Relaxed structures from a DFT study of these cases:
- S in place of one Rh atom in the top plane of the Rh(100) surface
- S in place of one Rh atom 1.8 Å below the Rh(100) surface
- S in place of one Rh atom 3.7 Å below the Rh(100) surface

They can include metastable forms, forms that only their symmetry keeps from distorting, and reference structures, such as a clean host or a free molecule. Many lattices were held, and may come from another functional. Learned potentials proposed many of the starting structures, and made any amorphous part.

A slab (47 Rh and 1 S atoms), relaxed in rev-vdW-DF2 with the first 16 atoms held:
48
Lattice="7.6136 0 0 0 7.6136 0 0 0 23" pbc="T T F"
Rh 1.903 0 5.5
Rh 5.71 0 5.5
Rh 0 1.903 5.5
Rh 3.807 1.903 5.5
Rh 1.903 3.807 5.5
Rh 5.71 3.807 5.5
Rh 0 5.71 5.5
Rh 3.807 5.71 5.5
Rh 0 0 7.403
Rh 3.807 0 7.403
Rh 1.903 1.903 7.403
Rh 5.71 1.903 7.403
Rh 0 3.807 7.403
Rh 3.807 3.807 7.403
Rh 1.903 5.71 7.403
Rh 5.71 5.71 7.403
Rh 1.908 0.01 9.3
Rh 5.707 0.004 9.293
Rh 3.81 1.903 9.296
Rh 7.61 1.903 9.291
Rh 1.908 3.796 9.3
Rh 5.707 3.802 9.293
Rh 3.811 5.71 9.299
Rh 7.609 5.71 9.302
Rh 1.9 1.904 11.207
Rh 5.721 1.903 11.223
Rh 3.808 3.809 11.22
Rh 7.613 3.821 11.211
Rh 1.896 5.71 11.214
Rh 5.707 5.71 11.209
Rh 3.808 7.612 11.22
Rh 7.613 7.6 11.211
Rh 0.01 1.903 13.093
Rh 3.807 1.903 13.102
Rh 1.91 3.833 13.128
Rh 5.717 3.815 13.099
Rh 0.032 5.71 13.102
Rh 3.774 5.71 13.123
Rh 1.91 7.587 13.128
Rh 5.717 7.605 13.099
Rh 3.823 0.029 14.914
Rh 1.904 1.903 14.912
Rh 5.74 1.903 14.926
Rh 3.823 3.777 14.914
Rh 0.038 3.812 14.984
Rh 5.654 5.71 14.982
Rh 0.038 7.608 14.984
S 7.558 5.71 16.218

A slab (47 Rh and 1 S atoms), relaxed in rev-vdW-DF2 with the first 16 atoms held:
48
Lattice="7.6136 0 0 0 7.6136 0 0 0 23" pbc="T T F"
Rh 1.903 0 5.5
Rh 5.71 0 5.5
Rh 0 1.903 5.5
Rh 3.807 1.903 5.5
Rh 1.903 3.807 5.5
Rh 5.71 3.807 5.5
Rh 0 5.71 5.5
Rh 3.807 5.71 5.5
Rh 0 0 7.403
Rh 3.807 0 7.403
Rh 1.903 1.903 7.403
Rh 5.71 1.903 7.403
Rh 0 3.807 7.403
Rh 3.807 3.807 7.403
Rh 1.903 5.71 7.403
Rh 5.71 5.71 7.403
Rh 0 1.903 9.307
Rh 3.807 1.903 9.296
Rh 1.905 3.809 9.289
Rh 5.709 3.809 9.289
Rh 0 5.71 9.296
Rh 3.807 5.71 9.295
Rh 1.905 7.612 9.289
Rh 5.709 7.612 9.289
Rh 0 0.028 11.219
Rh 1.876 1.903 11.219
Rh 5.738 1.903 11.219
Rh 0 3.779 11.219
Rh 3.807 3.808 11.204
Rh 1.905 5.71 11.204
Rh 5.709 5.71 11.204
Rh 3.807 7.612 11.204
Rh 1.882 0.022 13.085
Rh 5.732 0.022 13.085
Rh 3.807 1.903 13.073
Rh 1.881 3.785 13.085
Rh 5.732 3.785 13.085
Rh 0 5.71 13.073
Rh 3.807 5.71 13.132
Rh 0 0.023 14.897
Rh 3.807 0.006 14.916
Rh 1.881 1.903 14.897
Rh 5.733 1.903 14.897
Rh 0 3.784 14.897
Rh 3.807 3.801 14.916
Rh 1.897 5.71 14.916
Rh 5.717 5.71 14.916
S 0 1.903 16.26

A slab (47 Rh and 1 S atoms), relaxed in rev-vdW-DF2 with the first 16 atoms held:
48
Lattice="7.6136 0 0 0 7.6136 0 0 0 23" pbc="T T F"
Rh 1.903 0 5.5
Rh 5.71 0 5.5
Rh 0 1.903 5.5
Rh 3.807 1.903 5.5
Rh 1.903 3.807 5.5
Rh 5.71 3.807 5.5
Rh 0 5.71 5.5
Rh 3.807 5.71 5.5
Rh 0 0 7.403
Rh 3.807 0 7.403
Rh 1.903 1.903 7.403
Rh 5.71 1.903 7.403
Rh 0 3.807 7.403
Rh 3.807 3.807 7.403
Rh 1.903 5.71 7.403
Rh 5.71 5.71 7.403
Rh 0 1.903 9.304
Rh 3.807 1.903 9.289
Rh 1.904 3.808 9.294
Rh 5.709 3.808 9.294
Rh 0 5.71 9.289
Rh 3.807 5.71 9.294
Rh 1.904 7.613 9.294
Rh 5.709 7.613 9.294
Rh 0 0.02 11.221
Rh 3.807 0.007 11.207
Rh 1.884 1.904 11.221
Rh 5.73 1.903 11.222
Rh 0 3.787 11.221
Rh 3.807 3.8 11.207
Rh 1.896 5.71 11.207
Rh 5.717 5.71 11.208
Rh 1.897 0.007 13.09
Rh 5.716 0.006 13.091
Rh 3.807 1.903 13.081
Rh 1.897 3.801 13.09
Rh 5.716 3.801 13.09
Rh 0 5.71 13.081
Rh 3.806 5.71 13.069
S 7.61 1.904 14.311
Rh 3.805 3.86 14.938
Rh 1.955 5.71 14.938
Rh 5.657 5.711 14.939
Rh 3.805 7.561 14.938
Rh 2.086 1.904 15.048
Rh 0 7.429 15.05
Rh 5.522 1.904 15.052
Rh 0 3.993 15.05

A slab (47 Rh and 1 S atoms), relaxed in rev-vdW-DF2 with the first 16 atoms held:
48
Lattice="7.6136 0 0 0 7.6136 0 0 0 23" pbc="T T F"
Rh 1.903 0 5.5
Rh 5.71 0 5.5
Rh 0 1.903 5.5
Rh 3.807 1.903 5.5
Rh 1.903 3.807 5.5
Rh 5.71 3.807 5.5
Rh 0 5.71 5.5
Rh 3.807 5.71 5.5
Rh 0 0 7.403
Rh 3.807 0 7.403
Rh 1.903 1.903 7.403
Rh 5.71 1.903 7.403
Rh 0 3.807 7.403
Rh 3.807 3.807 7.403
Rh 1.903 5.71 7.403
Rh 5.71 5.71 7.403
Rh 1.903 0 9.307
Rh 5.711 0 9.307
Rh 0 1.882 9.312
Rh 3.807 1.904 9.307
Rh 1.926 3.806 9.311
Rh 5.687 3.806 9.31
Rh 0 5.734 9.309
Rh 3.807 5.709 9.307
S 7.611 3.815 10.717
Rh 3.807 7.612 11.244
Rh 1.921 1.885 11.265
Rh 5.694 1.885 11.265
Rh 3.807 3.805 11.264
Rh 1.92 5.725 11.264
Rh 5.695 5.725 11.264
Rh 0.001 7.613 11.264
Rh 0.001 1.915 13.168
Rh 3.807 1.899 13.162
Rh 1.891 3.805 13.168
Rh 5.724 3.805 13.169
Rh 0.001 5.695 13.169
Rh 3.807 5.711 13.161
Rh 1.907 7.612 13.162
Rh 5.708 7.612 13.161
Rh 1.907 1.899 14.991
Rh 5.708 1.898 14.991
Rh 0.001 3.805 14.982
Rh 3.807 3.805 14.984
Rh 1.907 5.711 14.991
Rh 5.707 5.712 14.991
Rh 0 7.612 14.984
Rh 3.807 7.612 14.99

A slab (47 Rh and 1 S atoms), relaxed in rev-vdW-DF2 with the first 16 atoms held:
48
Lattice="7.6136 0 0 0 7.6136 0 0 0 23" pbc="T T F"
Rh 1.903 0 5.5
Rh 5.71 0 5.5
Rh 0 1.903 5.5
Rh 3.807 1.903 5.5
Rh 1.903 3.807 5.5
Rh 5.71 3.807 5.5
Rh 0 5.71 5.5
Rh 3.807 5.71 5.5
Rh 0 0 7.403
Rh 3.807 0 7.403
Rh 1.903 1.903 7.403
Rh 5.71 1.903 7.403
Rh 0 3.807 7.403
Rh 3.807 3.807 7.403
Rh 1.903 5.71 7.403
Rh 5.71 5.71 7.403
Rh 1.905 0.01 9.291
Rh 5.709 0.01 9.291
Rh 0 1.899 9.299
Rh 3.807 1.904 9.292
Rh 1.911 3.788 9.288
Rh 5.703 3.788 9.288
Rh 0 5.705 9.291
Rh 3.806 5.712 9.298
Rh 0 0.035 11.218
Rh 3.806 0.02 11.229
Rh 1.906 1.892 11.214
Rh 5.706 1.89 11.213
Rh 3.806 3.788 11.219
Rh 1.935 5.731 11.215
Rh 5.678 5.733 11.215
S 7.609 4.331 11.313
Rh 0 1.914 13.128
Rh 3.807 1.909 13.136
Rh 1.893 3.796 13.13
Rh 5.722 3.796 13.127
Rh 3.807 5.718 13.134
Rh 1.906 0.022 13.151
Rh 5.707 0.022 13.151
Rh 0.001 5.749 13.177
Rh 0 0.038 14.993
Rh 3.807 0.003 14.965
Rh 1.915 1.918 14.967
Rh 5.699 1.919 14.966
Rh 0 3.797 14.955
Rh 3.808 3.825 14.958
Rh 1.91 5.723 14.972
Rh 5.704 5.723 14.971
